Relaxed structures: In0.25Ga0.75Sb/In0.25Al0.75Sb on In0.125Al0.875Sb(001)

Each layer is strained to the substrate's lattice, and an alloy is one quasirandom cell.

A superlattice of the two layers (Al17Ga17In14Sb48), relaxed in r2SCAN:
96
Lattice="8.7823 0 0 0 8.7823 0 0 0 37.5359" pbc="T T T"
Ga 4.481 0.008 0.781
In 8.72 0.008 0.759
Ga 4.458 4.382 0.823
Ga 8.706 4.382 0.769
Sb 2.294 0.006 2.235
Sb 2.178 4.385 2.174
Sb 6.595 4.377 2.413
Sb 6.516 0.012 2.475
In 2.203 2.213 3.915
In 2.203 6.57 3.902
Ga 6.574 6.571 3.925
Ga 6.574 2.209 3.978
Sb 8.708 2.192 5.544
Sb 4.483 6.575 5.518
Sb 8.686 6.588 5.5
Sb 4.461 2.206 5.561
Ga 4.431 4.409 7.026
Ga 8.736 4.409 7.023
Ga 4.433 8.762 7.03
Ga 8.737 8.762 7.027
Sb 2.204 4.473 8.456
Sb 2.192 8.693 8.473
Sb 6.572 4.393 8.574
Sb 6.588 8.781 8.592
In 2.212 2.201 10.08
Ga 6.571 2.208 10.08
Ga 2.212 6.572 10.064
Ga 6.576 6.576 10.076
Sb 8.775 6.511 11.546
Sb 8.681 2.279 11.637
Sb 4.405 6.596 11.607
Sb 4.493 2.183 11.697
Ga 4.43 4.413 13.133
Ga 8.726 4.421 13.166
Ga 4.451 8.757 13.182
In 8.741 8.76 13.2
Sb 2.205 4.397 14.563
Sb 6.555 4.422 14.733
Sb 2.302 8.78 14.695
Sb 6.497 8.76 14.862
In 2.237 2.242 16.327
Ga 6.541 2.238 16.275
In 2.237 6.544 16.339
Ga 6.54 6.55 16.33
Sb 8.666 2.284 17.837
Sb 8.674 6.499 17.865
Sb 4.508 2.223 17.966
Sb 4.498 6.563 17.997
Al 4.472 0.011 19.468
In 8.707 0.009 19.452
Al 4.46 4.383 19.52
Al 8.701 4.382 19.46
Sb 2.278 0.008 20.942
Sb 2.175 4.385 20.883
Sb 6.597 4.379 21.123
Sb 6.507 0.014 21.18
In 2.201 2.212 22.635
In 2.202 6.572 22.621
Al 6.579 6.576 22.645
Al 6.578 2.208 22.693
Sb 8.695 6.588 24.239
Sb 4.459 2.204 24.292
Sb 8.713 2.194 24.279
Sb 4.478 6.577 24.253
Al 4.422 4.407 25.779
Al 8.745 4.407 25.777
Al 4.424 8.766 25.778
Al 8.748 8.767 25.777
Sb 2.201 4.475 27.235
Sb 2.193 8.698 27.247
Sb 6.575 4.393 27.34
Sb 6.588 8.781 27.351
In 2.211 2.201 28.866
Al 6.575 2.202 28.861
Al 2.208 6.58 28.859
Al 6.577 6.58 28.863
Sb 8.688 2.274 30.44
Sb 8.776 6.51 30.356
Sb 4.401 6.599 30.411
Sb 4.488 2.181 30.495
Al 4.425 4.411 31.948
Al 8.739 4.415 31.994
Al 4.434 8.76 32.001
In 8.74 8.76 32.019
Sb 2.213 4.396 33.408
Sb 2.288 8.779 33.541
Sb 6.555 4.415 33.557
Sb 6.493 8.764 33.69
Al 6.55 2.239 35.123
In 2.241 2.242 35.181
In 2.242 6.541 35.194
Al 6.55 6.546 35.166
Sb 8.676 2.291 36.694
Sb 8.683 6.491 36.72
Sb 4.509 2.218 36.823
Sb 4.504 6.564 36.85
